Relaxed structures: P-3m1 BaMg2P2(0001) on I4/mmm Ca4As2O(001)

6 cells of BaMg2P2(0001) on 5 of Ca4As2O(001), with [11-20] along [010]; the film is strained by +4.2% and +0.2% in the plane and −1.0% along its normal. The learned potential PET-MAD placed the film on the substrate, for up to three pairs of terminations. DFT then relaxed up to 6 Å on each side of the interface, with the rest of the substrate held and the rest of the film rigid, and the same atoms of each slab alone.

The interface (30 As, 18 Ba, 60 Ca, 36 Mg, 15 O and 36 P atoms), relaxed in r2SCAN+rVV10:
195
Lattice="4.5304 0 0 0 22.6518 0 0 0 57.6" pbc="T T F"
Ca 0.002 0.004 7.228
Ca 0.002 4.535 7.228
Ca 0.002 9.065 7.228
Ca 0.002 13.595 7.228
Ca 0.002 18.125 7.228
As 2.263 2.263 7.634
As 2.263 6.793 7.634
As 2.263 11.324 7.634
As 2.263 15.854 7.634
As 2.263 20.384 7.634
Ca 2.263 0 9.746
O 4.53 -0.001 9.699
Ca 4.527 2.265 9.748
Ca 2.263 4.53 9.746
O 4.53 4.529 9.699
Ca 4.527 6.796 9.748
Ca 2.263 9.061 9.746
O 4.53 9.06 9.699
Ca 4.527 11.326 9.748
Ca 2.263 13.591 9.746
O 4.53 13.59 9.699
Ca 4.527 15.856 9.748
Ca 2.263 18.122 9.746
O 4.53 18.12 9.699
Ca 4.527 20.387 9.748
As 2.265 2.265 11.847
As 2.265 6.796 11.847
As 2.265 11.326 11.847
As 2.265 15.856 11.847
As 2.265 20.387 11.847
Ca 0 0 12.376
Ca 0 4.53 12.376
Ca 0 9.061 12.376
Ca 0 13.591 12.376
Ca 0 18.121 12.376
Ca 2.265 2.265 14.791
Ca 2.265 6.796 14.791
Ca 2.265 11.326 14.791
Ca 2.265 15.856 14.791
Ca 2.265 20.387 14.791
As 0 0 15.321
As 0 4.53 15.321
As 0 9.061 15.321
As 0 13.591 15.321
As 0 18.121 15.321
Ca 2.265 0 17.423
Ca 0 2.265 17.423
O 2.265 2.265 17.423
Ca 2.265 4.53 17.423
Ca 0 6.796 17.423
O 2.265 6.796 17.423
Ca 2.265 9.061 17.423
Ca 0 11.326 17.423
O 2.265 11.326 17.423
Ca 2.265 13.591 17.423
Ca 0 15.856 17.423
O 2.265 15.856 17.423
Ca 2.265 18.121 17.423
Ca 0 20.387 17.423
O 2.265 20.387 17.423
As 0 0 19.526
As 0 4.53 19.526
As 0 9.061 19.526
As 0 13.591 19.526
As 0 18.121 19.526
Ca 2.265 2.265 20.055
Ca 2.265 6.796 20.055
Ca 2.265 11.326 20.055
Ca 2.265 15.856 20.055
Ca 2.265 20.387 20.055
Ca 0 0 22.47
Ca 0 4.53 22.47
Ca 0 9.061 22.47
Ca 0 13.591 22.47
Ca 0 18.121 22.47
As 2.265 2.265 23
As 2.265 6.796 23
As 2.265 11.326 23
As 2.265 15.856 23
As 2.265 20.387 23
Ca 0.004 2.305 25.038
O 0.013 4.546 24.974
Ca 2.28 4.558 25.04
Ca 4.523 6.794 25.024
Ca 2.261 9.041 25.047
O 4.528 9.034 24.976
Ca 0.016 11.287 25.045
Ca 2.237 0.029 25.056
O 4.505 0.039 25.071
Ca 2.261 13.563 25.119
O 4.527 13.551 25.11
Ca 4.508 15.822 25.226
Ca 2.294 18.105 25.161
Ca 4.524 20.415 25.174
O 0.028 18.131 25.313
As 2.297 2.38 27.119
As 2.186 6.793 27.12
As 2.377 11.197 27.134
As 2.25 20.54 27.244
As 2.157 15.737 27.293
Ca 4.269 0.209 27.676
Ca 0.19 4.6 27.71
Ca 4.443 8.954 27.702
Ca 4.502 13.32 27.768
Ca 0.363 18.169 27.823
Mg 2.868 2.752 29.719
Mg 1.609 6.911 29.763
Mg 3.015 11.006 29.79
Mg 1.719 21.506 29.791
Mg 1.478 14.967 29.951
P 3.662 0.404 30.522
P 1.006 4.388 30.52
P 3.623 8.386 30.499
P 0.903 12.304 30.497
Mg 3.194 18.197 30.485
P 0.968 19.322 30.773
P 3.653 15.819 30.895
Ba 1.11 1.879 32.688
Ba 3.453 5.691 32.658
Ba 1.173 9.533 32.66
Ba 3.358 13.254 32.73
Ba 3.467 20.808 32.859
Ba 1.179 16.947 32.963
P 3.428 3.155 34.836
P 1.163 6.93 34.836
P 3.428 10.705 34.836
P 1.163 14.481 34.836
P 3.428 18.256 34.836
P 1.163 22.031 34.836
Mg 3.428 0.623 35.588
Mg 1.163 4.398 35.588
Mg 3.428 8.174 35.588
Mg 1.163 11.949 35.588
Mg 3.428 15.724 35.588
Mg 1.163 19.499 35.588
Mg 3.427 3.166 37.437
Mg 1.161 6.941 37.437
Mg 3.427 10.717 37.437
Mg 1.161 14.492 37.437
Mg 3.427 18.267 37.437
Mg 1.161 22.043 37.437
P 3.426 0.635 38.189
P 1.161 4.41 38.189
P 3.426 8.185 38.189
P 1.161 11.961 38.189
P 3.426 15.736 38.189
P 1.161 19.511 38.189
Ba 1.162 1.894 40.265
Ba 3.427 5.669 40.265
Ba 1.162 9.445 40.265
Ba 3.427 13.22 40.265
Ba 1.162 16.995 40.265
Ba 3.427 20.77 40.265
P 3.428 3.155 42.338
P 1.163 6.93 42.338
P 3.428 10.705 42.338
P 1.163 14.481 42.338
P 3.428 18.256 42.338
P 1.163 22.031 42.338
Mg 3.428 0.623 43.09
Mg 1.163 4.398 43.09
Mg 3.428 8.174 43.09
Mg 1.163 11.949 43.09
Mg 3.428 15.724 43.09
Mg 1.163 19.499 43.09
Mg 3.427 3.166 44.94
Mg 1.161 6.941 44.94
Mg 3.427 10.717 44.94
Mg 1.161 14.492 44.94
Mg 3.427 18.267 44.94
Mg 1.161 22.043 44.94
P 3.426 0.635 45.691
P 1.161 4.41 45.691
P 3.426 8.185 45.691
P 1.161 11.961 45.691
P 3.426 15.736 45.691
P 1.161 19.511 45.691
Ba 1.161 1.883 47.743
Ba 3.426 5.658 47.743
Ba 1.161 9.434 47.743
Ba 3.426 13.209 47.743
Ba 1.161 16.984 47.743
Ba 3.426 20.759 47.743
P 3.424 3.148 49.889
P 1.159 6.923 49.889
P 3.424 10.698 49.889
P 1.159 14.474 49.889
P 3.424 18.249 49.889
P 1.159 22.024 49.889
Mg 3.423 0.617 50.408
Mg 1.158 4.392 50.408
Mg 3.423 8.167 50.408
Mg 1.158 11.942 50.408
Mg 3.423 15.718 50.408
Mg 1.158 19.493 50.408

The strained slab of P-3m1 BaMg2P2(0001) alone (18 Ba, 36 Mg and 36 P atoms), relaxed in r2SCAN+rVV10:
90
Lattice="4.5304 0 0 0 22.6518 0 0 0 33.6" pbc="T T F"
Mg 3.427 3.176 6.654
Mg 1.162 6.951 6.654
Mg 3.427 10.726 6.654
Mg 1.162 14.502 6.654
Mg 3.427 18.277 6.654
Mg 1.162 22.052 6.654
P 3.429 0.642 7.177
P 1.164 4.418 7.177
P 3.429 8.193 7.177
P 1.164 11.968 7.177
P 3.429 15.744 7.177
P 1.164 19.519 7.177
Ba 1.166 1.905 9.322
Ba 3.431 5.681 9.322
Ba 1.166 9.456 9.322
Ba 3.431 13.231 9.322
Ba 1.166 17.007 9.322
Ba 3.431 20.782 9.322
P 3.434 3.155 11.374
P 1.169 6.93 11.374
P 3.434 10.705 11.374
P 1.169 14.48 11.374
P 3.434 18.256 11.374
P 1.169 22.031 11.374
Mg 3.434 0.623 12.126
Mg 1.169 4.398 12.126
Mg 3.434 8.173 12.126
Mg 1.169 11.949 12.126
Mg 3.434 15.724 12.126
Mg 1.169 19.499 12.126
Mg 3.432 3.166 13.975
Mg 1.167 6.941 13.975
Mg 3.432 10.716 13.975
Mg 1.167 14.492 13.975
Mg 3.432 18.267 13.975
Mg 1.167 22.042 13.975
P 3.432 0.635 14.727
P 1.167 4.41 14.727
P 3.432 8.185 14.727
P 1.167 11.961 14.727
P 3.432 15.736 14.727
P 1.167 19.511 14.727
Ba 1.168 1.894 16.803
Ba 3.433 5.669 16.803
Ba 1.168 9.444 16.803
Ba 3.433 13.22 16.803
Ba 1.168 16.995 16.803
Ba 3.433 20.77 16.803
P 3.434 3.155 18.876
P 1.169 6.93 18.876
P 3.434 10.705 18.876
P 1.169 14.48 18.876
P 3.434 18.256 18.876
P 1.169 22.031 18.876
Mg 3.434 0.623 19.628
Mg 1.169 4.398 19.628
Mg 3.434 8.173 19.628
Mg 1.169 11.949 19.628
Mg 3.434 15.724 19.628
Mg 1.169 19.499 19.628
Mg 3.432 3.166 21.477
Mg 1.167 6.941 21.477
Mg 3.432 10.716 21.477
Mg 1.167 14.492 21.477
Mg 3.432 18.267 21.477
Mg 1.167 22.042 21.477
P 3.432 0.635 22.229
P 1.167 4.41 22.229
P 3.432 8.185 22.229
P 1.167 11.961 22.229
P 3.432 15.736 22.229
P 1.167 19.511 22.229
Ba 1.167 1.883 24.281
Ba 3.432 5.658 24.281
Ba 1.167 9.434 24.281
Ba 3.432 13.209 24.281
Ba 1.167 16.984 24.281
Ba 3.432 20.759 24.281
P 3.43 3.148 26.427
P 1.164 6.923 26.427
P 3.43 10.698 26.427
P 1.164 14.474 26.427
P 3.43 18.249 26.427
P 1.164 22.024 26.427
Mg 3.429 0.616 26.946
Mg 1.164 4.392 26.946
Mg 3.429 8.167 26.946
Mg 1.164 11.942 26.946
Mg 3.429 15.718 26.946
Mg 1.164 19.493 26.946
